Relaxed point defects in Sn2GeO6 (Pbcn)

Each is one defect in a periodic cell, named by the atoms that it adds and removes. Nearby atoms may have rearranged, and its site needn't be the most stable one. Unless it was free, the lattice is the bulk crystal's, which may come from another functional.

O in place of one Sn atom (Ge16O97Sn31, charge -2), loosely relaxed in r2SCAN+rVV10:
144
Lattice="0 0 -10.1514 9.1526 0 -5.0757 0 -16.7925 0" pbc="T T T"
Ge 9.139 -10.294 -13.976
Ge 6.888 -1.892 -13.968
O 9.026 -15.423 -13.247
O 5.597 -11.762 -13.172
O 5.746 -9.08 -13.167
O 5.841 -3.336 -13.106
O 5.722 -0.674 -13.124
O 5.856 -14.634 -13.002
O 5.612 -6.228 -13.004
O 8.141 -10.551 -12.387
O 7.913 -2.177 -12.373
O 8.225 -15.947 -12.172
O 7.782 -13.342 -12.202
O 7.981 -7.732 -12.231
O 8.124 -5.07 -12.246
Sn 4.554 -12.116 -11.452
Ge 6.821 -14.802 -11.398
Sn 6.863 -9.325 -11.431
Ge 4.578 -6.486 -11.427
Sn 6.889 -3.703 -11.409
Sn 4.597 -0.926 -11.426
O 1.283 -13.419 -10.666
O 1.243 -16.129 -10.634
O 5.73 -16.11 -10.625
O 5.758 -13.454 -10.562
O 1.171 -7.738 -10.62
O 5.744 -7.734 -10.628
O 1.052 -5.087 -10.593
O 5.631 -5.067 -10.594
O 1.014 -10.57 -10.473
O 5.595 -10.58 -10.478
O 1.261 -2.204 -10.44
O 5.859 -2.181 -10.442
O 3.302 -14.623 -9.835
O 7.889 -14.599 -9.849
O 3.562 -6.226 -9.844
O 8.126 -6.23 -9.847
O 8.062 -0.674 -9.801
O 3.514 -11.742 -9.732
O 8.099 -11.705 -9.738
O 3.404 -9.07 -9.71
O 7.981 -9.064 -9.7
O 3.349 -3.355 -9.732
O 7.931 -3.343 -9.705
O 3.53 -0.703 -9.694
Sn 4.572 -15.883 -8.889
Sn 9.138 -15.934 -8.885
Sn 2.225 -13.116 -8.944
Sn 6.845 -13.05 -8.903
Ge 4.553 -10.313 -8.903
Ge 9.147 -10.305 -8.889
Sn 2.298 -7.482 -8.892
Sn 6.863 -7.487 -8.894
Sn 0.016 -4.69 -8.883
Sn 4.602 -4.664 -8.881
Ge 2.319 -1.915 -8.887
Ge 6.934 -1.867 -8.879
O 1.01 -11.758 -8.084
O 5.566 -11.729 -8.069
O 1.172 -9.072 -8.091
O 5.729 -9.073 -8.095
O 5.888 -3.35 -8.074
O 1.299 -0.741 -8.052
O 5.721 -0.664 -8.084
O 1.301 -3.413 -8.046
O 5.806 -14.596 -7.933
O 1.028 -6.252 -7.923
O 5.619 -6.231 -7.93
O 1.043 -14.575 -7.718
O 7.877 -13.409 -7.253
O 3.5 -10.581 -7.334
O 8.104 -10.566 -7.322
O 3.422 -2.273 -7.319
O 7.93 -2.116 -7.28
O 8.005 -16.114 -7.189
O 3.208 -13.491 -7.214
O 3.414 -7.739 -7.157
O 7.979 -7.734 -7.159
O 3.55 -5.092 -7.187
O 8.129 -5.069 -7.176
O 3.468 -16.126 -7.148
Sn 0.133 -0.93 -6.487
Ge 6.86 -14.885 -6.36
Sn 0.009 -12.126 -6.352
Sn 4.496 -12.131 -6.378
Sn 6.849 -9.323 -6.357
Ge 4.589 -6.49 -6.352
Sn 6.902 -3.685 -6.354
Sn 4.594 -0.942 -6.356
Ge 2.3 -14.948 -6.287
Sn 9.107 -12.139 -6.343
Sn 2.28 -9.31 -6.347
Ge 0 -6.499 -6.346
Sn 2.319 -3.734 -6.331
Sn 9.146 -0.754 -6.128
O 5.673 -16.134 -5.561
O 5.716 -13.437 -5.551
O 1.155 -16.163 -5.507
O 1.247 -13.448 -5.478
O 1.168 -7.734 -5.539
O 5.744 -7.732 -5.546
O 1.05 -5.085 -5.515
O 5.629 -5.062 -5.533
O 1.027 -10.569 -5.392
O 5.566 -10.568 -5.423
O 1.276 -2.204 -5.379
O 5.789 -2.239 -5.366
O 7.88 -14.484 -4.949
O 3.33 -14.617 -4.761
O 3.559 -6.222 -4.774
O 8.132 -6.239 -4.772
O 3.491 -11.717 -4.656
O 8.079 -11.679 -4.652
O 3.409 -9.064 -4.621
O 7.977 -9.052 -4.63
O 3.32 -3.357 -4.615
O 7.885 -3.399 -4.617
O 3.468 -0.69 -4.62
O 7.949 -0.693 -4.556
Sn 6.88 -13.132 -3.88
Sn 4.609 -15.902 -3.824
Sn 2.273 -13.076 -3.785
Ge 4.58 -10.321 -3.831
Sn 2.302 -7.476 -3.813
Sn 6.865 -7.482 -3.815
Sn 0.014 -4.685 -3.81
Sn 4.603 -4.663 -3.813
Ge 2.264 -1.88 -3.789
O 1.02 -11.718 -2.968
O 1.164 -9.062 -3.015
O 1.271 -3.367 -2.987
O 1.096 -0.696 -2.975
O 1.248 -14.628 -2.885
O 1.034 -6.238 -2.848
O 3.536 -10.572 -2.254
O 3.328 -2.185 -2.237
O 3.516 -16.127 -2.107
O 3.339 -13.487 -2.117
O 3.411 -7.733 -2.079
O 3.55 -5.063 -2.103
Ge 2.265 -14.965 -1.298
Sn 2.273 -9.325 -1.285
Ge -0.001 -6.501 -1.273
Sn 2.28 -3.708 -1.271

O in place of one Sn atom (Ge16O97Sn31, charge -4), loosely relaxed in r2SCAN+rVV10:
144
Lattice="0 0 -10.1514 9.1526 0 -5.0757 0 -16.7925 0" pbc="T T T"
Sn 6.927 -13.196 -13.985
Ge 9.146 -10.306 -13.968
Ge 6.876 -1.898 -13.95
O 5.639 -11.759 -13.167
O 5.748 -9.072 -13.162
O 5.589 -0.764 -13.188
O 5.836 -3.36 -13.103
O 5.769 -14.576 -12.963
O 5.599 -6.225 -13.015
O 8.14 -10.559 -12.379
O 7.949 -2.221 -12.41
O 8.114 -5.083 -12.251
O 7.856 -13.439 -12.195
O 7.981 -7.736 -12.233
O 7.599 -16.328 -12.096
Sn 4.601 -12.143 -11.457
Ge 6.83 -14.937 -11.387
Sn 6.871 -9.321 -11.43
Ge 4.581 -6.47 -11.431
Sn 6.903 -3.678 -11.409
Sn 4.577 -0.912 -11.42
O 1.27 -16.146 -10.652
O 5.807 -13.46 -10.572
O 1.286 -13.413 -10.643
O 1.175 -7.743 -10.629
O 5.746 -7.727 -10.631
O 1.047 -5.089 -10.612
O 5.627 -5.056 -10.598
O 5.588 -16.091 -10.546
O 1.023 -10.568 -10.468
O 5.613 -10.574 -10.48
O 1.241 -2.231 -10.466
O 5.864 -2.164 -10.449
O 8.127 -6.24 -9.852
O 3.323 -14.596 -9.849
O 7.894 -14.615 -9.823
O 3.56 -6.226 -9.846
O 3.361 -3.361 -9.782
O 3.544 -11.723 -9.745
O 8.111 -11.718 -9.724
O 3.414 -9.069 -9.705
O 7.984 -9.063 -9.693
O 7.909 -3.358 -9.689
O 3.51 -0.727 -9.691
O 8.073 -0.694 -9.719
Sn 9.138 -15.945 -8.879
Sn 2.279 -13.087 -8.929
Sn 6.855 -13.086 -8.897
Ge 4.577 -10.314 -8.903
Ge 9.15 -10.309 -8.886
Sn 2.298 -7.483 -8.896
Sn 6.857 -7.479 -8.895
Sn 0.001 -4.695 -8.894
Sn 4.584 -4.654 -8.878
Ge 2.332 -1.954 -8.919
Ge 6.932 -1.848 -8.867
Sn 4.522 -15.887 -8.849
O 0.304 -15.429 -8.139
O 1.039 -11.728 -8.066
O 5.605 -11.717 -8.07
O 1.173 -9.07 -8.089
O 5.739 -9.064 -8.094
O 1.341 -3.473 -8.107
O 5.882 -3.352 -8.08
O 1.297 -0.812 -8.114
O 5.7 -0.672 -8.057
O 5.811 -14.608 -7.911
O 1.017 -6.264 -7.936
O 5.607 -6.226 -7.933
O 1.286 -14.499 -7.776
O 3.535 -10.567 -7.327
O 8.119 -10.558 -7.309
O 3.439 -2.294 -7.34
O 7.923 -2.123 -7.261
O 8.009 -16.114 -7.169
O 3.321 -13.438 -7.195
O 7.879 -13.406 -7.227
O 3.411 -7.732 -7.157
O 7.984 -7.732 -7.165
O 3.534 -5.069 -7.173
O 8.117 -5.078 -7.183
O 3.455 -16.133 -7.122
Sn 0.013 -0.662 -6.649
Sn 0.003 -12.142 -6.355
Sn 4.559 -12.113 -6.355
Sn 6.862 -9.312 -6.355
Ge 0.003 -6.497 -6.355
Ge 4.574 -6.473 -6.354
Sn 6.892 -3.679 -6.362
Ge 2.339 -14.889 -6.281
Ge 6.864 -14.896 -6.336
Sn 9.12 -12.144 -6.331
Sn 2.288 -9.318 -6.348
Sn 2.263 -3.667 -6.34
Sn 4.576 -0.952 -6.34
Sn 9.141 -0.747 -6.107
O 5.656 -16.136 -5.557
O 5.744 -7.723 -5.553
O 1.117 -16.069 -5.532
O 1.29 -13.396 -5.482
O 5.761 -13.427 -5.521
O 1.173 -7.732 -5.542
O 1.041 -5.074 -5.527
O 5.626 -5.064 -5.531
O 1.235 -2.098 -5.451
O 1.023 -10.563 -5.392
O 5.587 -10.545 -5.411
O 5.768 -2.262 -5.36
O 7.879 -14.56 -4.909
O 8.133 -6.252 -4.779
O 3.553 -6.219 -4.771
O 3.346 -14.593 -4.745
O 3.516 -11.705 -4.642
O 8.094 -11.702 -4.632
O 3.416 -9.065 -4.616
O 7.981 -9.057 -4.622
O 7.866 -3.419 -4.625
O 3.289 -3.337 -4.631
O 7.924 -0.707 -4.561
O 3.423 -0.65 -4.648
Sn 4.618 -15.897 -3.813
Sn 2.283 -13.065 -3.775
Ge 4.595 -10.324 -3.818
Sn 2.305 -7.48 -3.812
Sn 6.857 -7.478 -3.815
Sn -0.001 -4.689 -3.819
Sn 4.582 -4.641 -3.827
Ge 2.218 -1.846 -3.839
O 1.033 -11.705 -2.957
O 1.172 -9.065 -3.012
O 1.247 -3.359 -3.027
O 1.099 -0.68 -2.959
O 1.242 -14.611 -2.882
O 1.031 -6.24 -2.86
O 3.297 -2.173 -2.26
O 3.563 -10.576 -2.241
O 3.491 -16.118 -2.122
O 3.319 -13.454 -2.098
O 3.413 -7.73 -2.076
O 3.533 -5.064 -2.12
Ge 2.266 -14.95 -1.289
Sn 2.29 -9.334 -1.283
Ge 0.006 -6.499 -1.279
Sn 2.263 -3.696 -1.313

O in place of one Sn atom (Ge16O97Sn31, charge +1, atomic moments summing to 0.8 μB), loosely relaxed in r2SCAN+rVV10:
144
Lattice="0 0 -10.1514 9.1526 0 -5.0757 0 -16.7925 0" pbc="T T T"
O 8.26 -14.537 -14.695
O 9.149 -15.297 -13.967
Sn 6.899 -13.026 -13.878
Ge 6.867 -1.958 -13.923
O 5.745 -9.072 -13.154
O 5.606 -11.716 -13.121
O 5.821 -3.346 -13.093
O 5.71 -0.697 -13.133
O 5.877 -14.597 -13.007
O 5.608 -6.219 -12.993
O 8.121 -10.587 -12.388
O 7.903 -2.205 -12.363
O 7.884 -13.441 -12.157
O 7.986 -7.742 -12.232
O 8.119 -5.076 -12.244
O 7.885 -16.153 -12.145
Ge 6.821 -14.88 -11.362
Sn 4.57 -12.098 -11.423
Sn 6.863 -9.313 -11.422
Ge 4.577 -6.499 -11.422
Sn 6.879 -3.736 -11.39
Sn 4.575 -0.952 -11.421
O 1.237 -16.14 -10.702
O 1.272 -13.428 -10.687
O 5.652 -16.116 -10.6
O 5.798 -13.453 -10.57
O 1.167 -7.742 -10.61
O 5.744 -7.736 -10.611
O 1.035 -5.08 -10.598
O 5.614 -5.07 -10.581
O 1.033 -10.583 -10.455
O 1.252 -2.213 -10.477
O 5.619 -10.584 -10.441
O 5.852 -2.172 -10.44
O 3.274 -14.603 -9.833
O 7.871 -14.62 -9.79
O 3.549 -6.219 -9.85
O 8.121 -6.227 -9.849
O 3.546 -11.713 -9.719
O 8.133 -11.727 -9.709
O 3.408 -9.071 -9.689
O 7.985 -9.066 -9.694
O 3.335 -3.345 -9.748
O 7.901 -3.335 -9.681
O 3.456 -0.702 -9.703
O 8.048 -0.661 -9.729
Sn 2.255 -13.028 -8.969
Sn 4.508 -15.901 -8.905
Sn 9.15 -15.912 -8.888
Sn 6.872 -13.046 -8.892
Ge 0.001 -10.277 -8.884
Ge 4.572 -10.284 -8.872
Sn 2.294 -7.475 -8.887
Sn 6.861 -7.479 -8.883
Sn 0.001 -4.705 -8.883
Sn 4.581 -4.67 -8.878
Ge 2.286 -1.954 -8.919
Ge 6.892 -1.881 -8.869
O 0.871 -14.538 -8.168
O 1.086 -0.724 -8.202
O 1.034 -11.737 -8.055
O 1.176 -9.073 -8.077
O 5.743 -9.078 -8.071
O 1.273 -3.384 -8.072
O 5.693 -0.635 -8.064
O 5.593 -11.764 -8.037
O 5.832 -3.31 -8.039
O 5.742 -14.586 -7.948
O 1.032 -6.238 -7.914
O 5.613 -6.216 -7.917
O 3.54 -10.614 -7.304
O 8.103 -10.579 -7.318
O 3.314 -2.184 -7.329
O 7.903 -2.115 -7.271
O 3.406 -16.143 -7.153
O 3.212 -13.525 -7.217
O 7.876 -13.488 -7.158
O 3.417 -7.735 -7.16
O 7.981 -7.739 -7.156
O 3.543 -5.06 -7.175
O 8.121 -5.068 -7.178
O 8.028 -16.097 -7.112
Ge 6.774 -14.929 -6.477
Sn 0.016 -0.87 -6.468
Sn 9.129 -12.101 -6.36
Sn 2.3 -9.311 -6.354
Sn 4.575 -12.173 -6.345
Sn 0.028 -12.103 -6.331
Sn 6.854 -9.312 -6.338
Ge 0.001 -6.509 -6.343
Ge 4.579 -6.492 -6.347
Sn 2.275 -3.721 -6.345
Sn 6.887 -3.715 -6.348
Sn 4.58 -0.963 -6.347
Ge 2.39 -14.93 -6.211
O 1.114 -16.09 -5.6
O 5.751 -16.141 -5.536
O 1.281 -13.491 -5.534
O 5.94 -13.524 -5.476
O 1.173 -7.739 -5.536
O 5.739 -7.735 -5.532
O 1.035 -5.069 -5.514
O 5.615 -5.057 -5.519
O 1.052 -10.579 -5.375
O 5.613 -10.614 -5.387
O 5.843 -2.184 -5.361
O 1.26 -2.126 -5.42
O 3.546 -6.217 -4.777
O 8.123 -6.239 -4.777
O 3.416 -14.588 -4.741
O 3.559 -11.768 -4.651
O 3.329 -3.311 -4.654
O 8.12 -11.734 -4.636
O 3.411 -9.078 -4.621
O 7.978 -9.073 -4.615
O 7.882 -3.384 -4.616
O 3.466 -0.637 -4.63
O 8.064 -0.726 -4.492
Sn 4.647 -15.903 -3.784
Sn 2.282 -13.052 -3.792
Ge 0.002 -10.272 -3.809
Ge 4.581 -10.285 -3.819
Sn 2.294 -7.477 -3.81
Sn 6.86 -7.476 -3.804
Sn 0.002 -4.689 -3.808
Sn 4.577 -4.671 -3.815
Ge 2.268 -1.884 -3.822
O 1.021 -11.725 -2.985
O 1.17 -9.065 -2.999
O 1.259 -3.339 -3.012
O 1.105 -0.664 -2.988
O 1.276 -14.623 -2.911
O 1.034 -6.228 -2.843
O 3.531 -10.583 -2.253
O 3.307 -2.177 -2.253
O 3.506 -16.119 -2.095
O 3.348 -13.466 -2.113
O 3.412 -7.736 -2.082
O 3.543 -5.07 -2.111
Ge 2.305 -14.907 -1.321
Sn 2.29 -9.31 -1.27
Ge 0.001 -6.51 -1.272
Sn 2.275 -3.739 -1.3
Sn 0.012 -0.85 -1.148

O in place of one Sn atom (Ge16O97Sn31, charge -1, atomic moments summing to 0.9 μB), loosely relaxed in r2SCAN+rVV10:
144
Lattice="0 0 -10.1514 9.1526 0 -5.0757 0 -16.7925 0" pbc="T T T"
Ge 9.141 -10.292 -13.973
O 9.084 -15.507 -13.305
O 5.595 -11.75 -13.16
O 5.745 -9.077 -13.168
O 5.841 -3.33 -13.113
O 5.722 -0.666 -13.125
O 5.859 -14.628 -13.005
O 5.613 -6.225 -13.003
O 8.135 -10.561 -12.388
O 7.906 -2.171 -12.371
O 8.233 -15.964 -12.24
O 7.813 -13.371 -12.215
O 7.983 -7.733 -12.234
O 8.124 -5.066 -12.248
Ge 6.81 -14.786 -11.396
Sn 4.552 -12.107 -11.447
Sn 6.86 -9.32 -11.433
Ge 4.578 -6.489 -11.429
Ge 9.152 -6.499 -11.423
Sn 6.883 -3.708 -11.411
Sn 4.597 -0.929 -11.425
O 1.272 -13.428 -10.66
O 1.214 -16.112 -10.617
O 5.733 -16.105 -10.632
O 5.772 -13.439 -10.562
O 1.169 -7.736 -10.619
O 5.745 -7.733 -10.626
O 1.048 -5.081 -10.593
O 5.628 -5.066 -10.596
O 1.021 -10.571 -10.467
O 5.597 -10.578 -10.472
O 1.265 -2.196 -10.446
O 5.856 -2.179 -10.443
O 7.891 -14.606 -9.854
O 3.301 -14.618 -9.834
O 3.559 -6.224 -9.848
O 8.125 -6.228 -9.849
O 8.057 -0.669 -9.797
O 3.518 -11.733 -9.733
O 8.104 -11.719 -9.726
O 3.405 -9.068 -9.706
O 7.98 -9.066 -9.701
O 3.345 -3.351 -9.728
O 7.925 -3.337 -9.706
O 3.515 -0.69 -9.699
Sn 2.239 -13.092 -8.953
Sn 4.571 -15.881 -8.891
Sn 9.141 -15.934 -8.885
Sn 6.852 -13.057 -8.885
Ge 4.558 -10.305 -8.898
Ge 9.149 -10.297 -8.89
Sn 2.297 -7.478 -8.892
Sn 6.864 -7.485 -8.893
Sn 0.013 -4.687 -8.883
Sn 4.602 -4.668 -8.885
Ge 2.319 -1.918 -8.897
Ge 6.922 -1.875 -8.878
O 1.005 -11.769 -8.08
O 5.567 -11.74 -8.065
O 1.172 -9.076 -8.09
O 5.733 -9.075 -8.091
O 5.872 -3.34 -8.067
O 1.277 -0.73 -8.051
O 5.716 -0.659 -8.085
O 1.288 -3.39 -8.044
O 5.809 -14.601 -7.928
O 1.031 -6.243 -7.922
O 5.619 -6.229 -7.928
O 1.028 -14.618 -7.771
O 3.504 -10.589 -7.331
O 8.105 -10.57 -7.324
O 3.391 -2.244 -7.319
O 7.924 -2.116 -7.282
O 8.013 -16.114 -7.177
O 3.199 -13.501 -7.215
O 7.88 -13.427 -7.212
O 3.414 -7.738 -7.159
O 7.979 -7.736 -7.159
O 3.552 -5.084 -7.188
O 8.128 -5.066 -7.178
O 3.462 -16.122 -7.147
Sn 0.116 -0.949 -6.457
Ge 6.856 -14.904 -6.356
Sn 4.506 -12.138 -6.375
Sn 9.126 -12.121 -6.35
Sn 2.282 -9.31 -6.351
Sn 6.849 -9.323 -6.354
Ge 4.589 -6.492 -6.352
Sn 6.897 -3.692 -6.355
Sn 4.591 -0.941 -6.355
Ge 2.304 -14.947 -6.278
Sn 0.007 -12.119 -6.345
Ge 9.151 -6.502 -6.349
Sn 2.316 -3.74 -6.333
Sn 9.147 -0.776 -6.149
O 5.68 -16.137 -5.551
O 1.143 -16.16 -5.52
O 1.246 -13.466 -5.493
O 5.748 -13.451 -5.541
O 1.168 -7.735 -5.54
O 5.743 -7.734 -5.544
O 1.047 -5.082 -5.516
O 5.628 -5.061 -5.531
O 1.03 -10.573 -5.39
O 5.572 -10.579 -5.418
O 1.278 -2.205 -5.378
O 5.798 -2.226 -5.37
O 7.889 -14.499 -4.904
O 3.337 -14.616 -4.76
O 3.556 -6.219 -4.777
O 8.13 -6.234 -4.773
O 3.503 -11.73 -4.657
O 8.087 -11.693 -4.657
O 3.406 -9.066 -4.624
O 7.977 -9.058 -4.629
O 7.891 -3.38 -4.622
O 3.325 -3.349 -4.621
O 3.464 -0.683 -4.62
O 7.969 -0.684 -4.548
Sn 6.868 -13.094 -3.856
Sn 4.602 -15.903 -3.813
Sn 2.275 -13.077 -3.79
Ge 4.576 -10.309 -3.832
Sn 2.299 -7.474 -3.815
Sn 6.865 -7.479 -3.815
Sn 0.011 -4.683 -3.81
Sn 4.601 -4.664 -3.814
Ge 2.27 -1.886 -3.787
Ge 6.884 -1.891 -3.817
O 1.023 -11.722 -2.978
O 1.165 -9.062 -3.013
O 1.27 -3.361 -2.987
O 1.098 -0.693 -2.973
O 1.25 -14.63 -2.884
O 1.034 -6.233 -2.847
O 3.532 -10.572 -2.258
O 3.328 -2.184 -2.235
O 3.506 -16.127 -2.096
O 3.336 -13.483 -2.114
O 3.411 -7.732 -2.082
O 3.551 -5.062 -2.105
Ge 2.269 -14.954 -1.294
Sn 2.277 -9.317 -1.283
Sn 2.283 -3.716 -1.274

O in place of one Sn atom (Ge16O97Sn31, charge -3, atomic moments summing to 0.9 μB), loosely relaxed in r2SCAN+rVV10:
144
Lattice="0 0 -10.1514 9.1526 0 -5.0757 0 -16.7925 0" pbc="T T T"
Ge 9.143 -10.303 -13.973
Ge 6.871 -1.9 -13.953
O 5.636 -11.746 -13.172
O 5.747 -9.07 -13.164
O 5.631 -0.737 -13.156
O 5.826 -3.36 -13.1
O 5.782 -14.577 -12.962
O 5.599 -6.228 -13.008
O 8.136 -10.557 -12.384
O 7.923 -2.228 -12.399
O 7.877 -13.441 -12.222
O 7.98 -7.734 -12.237
O 8.113 -5.086 -12.248
O 7.754 -16.23 -12.118
Sn 4.604 -12.135 -11.464
Ge 6.843 -14.93 -11.388
Sn 9.148 -12.129 -11.428
Sn 6.869 -9.312 -11.433
Ge 4.575 -6.477 -11.428
Sn 6.884 -3.698 -11.405
Sn 4.573 -0.917 -11.412
O 1.265 -16.14 -10.657
O 5.618 -16.101 -10.558
O 5.818 -13.452 -10.58
O 1.284 -13.409 -10.638
O 1.172 -7.742 -10.627
O 5.744 -7.728 -10.627
O 1.043 -5.091 -10.607
O 5.617 -5.069 -10.591
O 1.025 -10.567 -10.469
O 5.617 -10.569 -10.483
O 1.242 -2.22 -10.453
O 5.855 -2.173 -10.441
O 8.125 -6.237 -9.85
O 3.325 -14.586 -9.842
O 7.898 -14.605 -9.819
O 3.553 -11.701 -9.758
O 3.552 -6.227 -9.846
O 3.351 -3.356 -9.765
O 8.108 -11.71 -9.725
O 3.414 -9.064 -9.708
O 7.983 -9.06 -9.698
O 7.903 -3.361 -9.693
O 3.5 -0.716 -9.681
O 8.06 -0.693 -9.715
Sn 4.538 -15.883 -8.859
Sn 9.137 -15.938 -8.878
Sn 6.857 -13.079 -8.894
Sn 2.296 -13.048 -8.95
Ge 4.582 -10.302 -8.907
Ge 9.147 -10.304 -8.888
Sn 2.293 -7.487 -8.895
Sn 6.859 -7.48 -8.895
Sn 0 -4.697 -8.889
Sn 4.578 -4.66 -8.874
Ge 2.318 -1.944 -8.901
Ge 6.923 -1.859 -8.861
O 0.372 -15.445 -8.254
O 1.03 -11.736 -8.071
O 5.595 -11.714 -8.076
O 1.172 -9.073 -8.089
O 5.74 -9.062 -8.092
O 1.331 -3.469 -8.091
O 5.873 -3.359 -8.072
O 1.281 -0.816 -8.063
O 5.698 -0.673 -8.056
O 5.81 -14.604 -7.908
O 1.016 -6.264 -7.932
O 5.605 -6.23 -7.932
O 1.297 -14.546 -7.83
O 3.528 -10.569 -7.335
O 8.118 -10.555 -7.312
O 3.429 -2.289 -7.33
O 7.919 -2.13 -7.263
O 8.008 -16.109 -7.166
O 3.293 -13.445 -7.209
O 7.878 -13.401 -7.225
O 3.41 -7.735 -7.16
O 7.982 -7.731 -7.165
O 3.533 -5.08 -7.171
O 8.118 -5.08 -7.18
O 3.455 -16.128 -7.131
Sn 0.002 -0.758 -6.573
Sn 4.547 -12.114 -6.364
Sn 2.286 -9.312 -6.352
Sn 6.86 -9.308 -6.355
Ge 0 -6.497 -6.353
Ge 4.574 -6.479 -6.353
Sn 6.887 -3.687 -6.356
Ge 2.346 -14.906 -6.27
Ge 6.863 -14.892 -6.331
Sn 9.118 -12.14 -6.336
Sn 2.273 -3.683 -6.333
Sn 4.576 -0.953 -6.338
Sn 9.139 -0.753 -6.118
O 1.11 -16.079 -5.553
O 5.657 -16.137 -5.556
O 1.285 -13.411 -5.51
O 5.745 -13.422 -5.527
O 1.168 -7.733 -5.542
O 5.741 -7.726 -5.55
O 1.039 -5.08 -5.522
O 5.621 -5.071 -5.529
O 1.024 -10.563 -5.394
O 5.582 -10.546 -5.416
O 5.767 -2.259 -5.358
O 1.237 -2.128 -5.424
O 7.869 -14.549 -4.904
O 8.13 -6.251 -4.777
O 3.55 -6.225 -4.771
O 3.347 -14.596 -4.744
O 3.512 -11.705 -4.648
O 8.094 -11.694 -4.637
O 3.41 -9.064 -4.622
O 7.98 -9.055 -4.625
O 7.865 -3.423 -4.621
O 3.293 -3.346 -4.623
O 3.432 -0.656 -4.634
O 7.931 -0.719 -4.562
Sn 4.625 -15.895 -3.807
Sn 6.908 -13.175 -3.847
Sn 2.276 -13.065 -3.787
Ge 4.59 -10.318 -3.824
Sn 2.298 -7.483 -3.815
Sn 6.856 -7.48 -3.817
Sn 0 -4.684 -3.814
Sn 4.58 -4.653 -3.822
Ge 2.227 -1.853 -3.824
O 1.026 -11.704 -2.967
O 1.17 -9.064 -3.011
O 1.248 -3.36 -3.009
O 1.099 -0.678 -2.967
O 1.245 -14.607 -2.885
O 1.029 -6.239 -2.858
O 3.301 -2.175 -2.25
O 3.56 -10.572 -2.247
O 3.498 -16.114 -2.114
O 3.319 -13.45 -2.104
O 3.41 -7.731 -2.081
O 3.533 -5.069 -2.111
Ge 2.27 -14.945 -1.291
Sn 2.29 -9.326 -1.285
Ge 0.003 -6.499 -1.278
Sn 2.264 -3.699 -1.298
